Relaxed structures: Pm-3m KZnF3(100) on Pm-3m KMgF3(100)

1 cell of KZnF3(100) on 1 of KMgF3(100), with [001] along [010]; the film is strained by −2.1% and −2.1% in the plane and +1.9% along its normal. The learned potential PET-MAD placed the film on the substrate, for up to three pairs of terminations. DFT then relaxed up to 6 Å on each side of the interface, with the rest of the substrate held and the rest of the film rigid, and the same atoms of each slab alone.

The interface (30 F, 10 K, 5 Mg and 5 Zn atoms), relaxed in r2SCAN+rVV10:
50
Lattice="3.95 0 0 0 3.95 0 0 0 51.84" pbc="T T F"
F 1.971 1.975 6.776
K 3.949 3.949 6.851
F 1.974 0 8.771
Mg 1.972 1.975 8.755
F 3.948 1.975 8.77
F 1.973 1.975 10.748
K 3.947 3.946 10.759
F 1.975 0 12.734
F 0 1.975 12.734
Mg 1.975 1.975 12.734
K 0 0 14.709
F 1.975 1.975 14.709
F 1.975 0 16.684
F 0 1.975 16.684
Mg 1.975 1.975 16.684
K 0 0 18.659
F 1.975 1.975 18.659
F 1.976 0 20.644
F 0.001 1.975 20.644
Mg 1.976 1.975 20.64
K 0.003 0 22.627
F 1.977 1.976 22.625
F 1.979 0.001 24.613
F 0.004 1.976 24.613
Mg 1.979 1.976 24.604
K 0.004 0.002 26.621
F 1.98 1.977 26.588
F 1.98 0.003 28.64
F 0.006 1.978 28.64
Zn 1.981 1.978 28.629
K 0.008 0.003 30.68
F 1.982 1.978 30.678
F 1.983 0.004 32.72
F 0.008 1.979 32.72
Zn 1.983 1.979 32.72
K 0.008 0.004 34.776
F 1.983 1.979 34.776
F 1.983 0.004 36.831
F 0.008 1.979 36.831
Zn 1.983 1.979 36.831
K 0.008 0.004 38.887
F 1.983 1.979 38.887
F 1.98 0.005 40.934
F 0.006 1.978 40.935
Zn 1.981 1.98 40.928
K 0.004 0.003 43.033
F 1.98 1.978 42.974
Zn 1.977 1.981 44.983
F 1.976 0.005 45.065
F 0.003 1.979 45.06

The strained slab of Pm-3m KZnF3(100) alone (15 F, 5 K and 5 Zn atoms), relaxed in r2SCAN+rVV10:
25
Lattice="3.95 0 0 0 3.95 0 0 0 32" pbc="T T F"
F 1.984 1.979 6.759
K 0.009 0.003 6.899
F 1.985 0.004 8.824
F 0.01 1.977 8.824
Zn 1.984 1.98 8.786
F 1.987 1.979 10.848
K 0.013 0.003 10.874
F 1.988 0.005 12.896
F 0.013 1.98 12.896
Zn 1.988 1.98 12.896
K 0.013 0.005 14.952
F 1.988 1.98 14.952
F 1.988 0.005 17.007
F 0.013 1.98 17.007
Zn 1.988 1.98 17.007
K 0.013 0.005 19.063
F 1.988 1.98 19.063
F 1.984 0.007 21.11
F 0.011 1.979 21.111
Zn 1.985 1.982 21.104
K 0.009 0.004 23.209
F 1.985 1.98 23.15
F 1.981 0.007 25.241
F 0.007 1.981 25.236
Zn 1.982 1.982 25.159

The interface (30 F, 10 K, 5 Mg and 5 Zn atoms), relaxed in r2SCAN+rVV10:
50
Lattice="3.95 0 0 0 3.95 0 0 0 51.84" pbc="T T F"
F 3.947 1.976 6.739
F 1.966 3.95 6.739
Mg 1.971 1.976 6.848
K 3.947 3.949 8.732
F 1.974 1.975 8.787
F 1.971 0.001 10.761
Mg 1.976 1.976 10.768
F 3.948 1.975 10.76
K 0 0 12.749
F 1.975 1.975 12.749
F 1.975 0 14.724
F 0 1.975 14.724
Mg 1.975 1.975 14.724
K 0 0 16.699
F 1.975 1.975 16.699
F 1.975 0 18.674
F 0 1.975 18.674
Mg 1.975 1.975 18.674
F 1.976 1.975 20.654
K 0.003 3.947 20.667
F 0.005 1.974 22.637
Mg 1.98 1.975 22.636
F 1.98 3.95 22.638
F 1.977 1.973 24.613
K 0.006 0.001 24.652
F 1.974 0 26.663
F 0.001 1.974 26.665
Zn 1.975 1.976 26.661
F 1.976 1.972 28.706
K 3.947 3.949 28.715
F 0.001 1.968 30.748
F 1.976 3.946 30.75
Zn 1.975 1.972 30.754
F 1.976 1.968 32.796
K 0.001 3.943 32.796
F 0.001 1.968 34.852
Zn 1.976 1.968 34.852
F 1.976 3.943 34.852
F 1.976 1.968 36.907
K 0.001 3.943 36.907
F 0.001 1.968 38.963
Zn 1.976 1.968 38.963
F 1.976 3.943 38.963
F 1.975 1.966 41.011
K 3.949 3.938 40.985
F 3.947 1.965 43.033
F 1.973 3.942 43.034
Zn 1.972 1.967 43.075
K 3.948 3.941 44.961
F 1.971 1.966 45.101

The strained slab of Pm-3m KZnF3(100) alone (15 F, 5 K and 5 Zn atoms), relaxed in r2SCAN+rVV10:
25
Lattice="3.95 0 0 0 3.95 0 0 0 32" pbc="T T F"
Zn 1.971 1.968 6.847
F 3.946 1.968 6.756
F 1.971 3.944 6.754
K 3.948 3.943 8.79
F 1.972 1.968 8.851
Zn 1.974 1.968 10.899
F 3.949 1.968 10.885
F 1.974 3.943 10.886
F 1.976 1.968 12.938
K 0.001 3.943 12.938
F 0.001 1.968 14.994
Zn 1.976 1.968 14.994
F 1.976 3.943 14.994
F 1.976 1.968 17.049
K 0.001 3.943 17.049
F 0.001 1.968 19.105
Zn 1.976 1.968 19.105
F 1.976 3.943 19.105
K 3.949 3.938 21.127
F 1.975 1.966 21.152
Zn 1.972 1.967 23.216
F 3.947 1.965 23.175
F 1.973 3.942 23.176
K 3.948 3.941 25.103
F 1.971 1.966 25.243

The interface (30 F, 10 K, 5 Mg and 5 Zn atoms), relaxed in r2SCAN+rVV10:
50
Lattice="3.95 0 0 0 3.95 0 0 0 51.84" pbc="T T F"
F 1.971 1.975 6.639
K 3.949 3.949 6.714
F 1.974 0 8.634
Mg 1.972 1.975 8.618
F 3.948 1.975 8.633
F 1.973 1.975 10.611
K 3.947 3.946 10.622
F 1.975 0 12.597
F 0 1.975 12.597
Mg 1.975 1.975 12.597
K 0 0 14.572
F 1.975 1.975 14.572
F 1.975 0 16.547
F 0 1.975 16.547
Mg 1.975 1.975 16.547
K 0 0 18.522
F 1.975 1.975 18.522
F 1.975 0.001 20.514
F 0 1.976 20.503
Mg 1.975 1.976 20.504
K 3.948 0.002 22.511
F 1.976 1.976 22.489
F 0.001 1.976 24.352
Mg 1.976 1.977 24.456
F 1.977 0.002 24.647
F 1.978 1.977 26.493
Zn 1.98 0.002 26.769
F 0.005 0.002 26.946
F 1.98 0.004 28.8
K 0.006 1.978 28.792
Zn 1.981 0.004 30.848
F 1.981 1.978 30.838
F 0.006 0.005 30.853
F 1.981 0.005 32.891
K 0.006 1.98 32.891
F 0.006 0.005 34.946
Zn 1.981 0.005 34.946
F 1.981 1.98 34.946
F 1.981 0.005 37.002
K 0.006 1.98 37.002
F 0.006 0.005 39.057
Zn 1.981 0.005 39.057
F 1.981 1.98 39.057
F 1.979 0.003 41.105
K 0.003 1.975 41.079
F 0.002 0.002 43.128
F 1.978 1.979 43.128
Zn 1.977 0.004 43.169
K 0.002 1.978 45.055
F 1.975 0.003 45.196
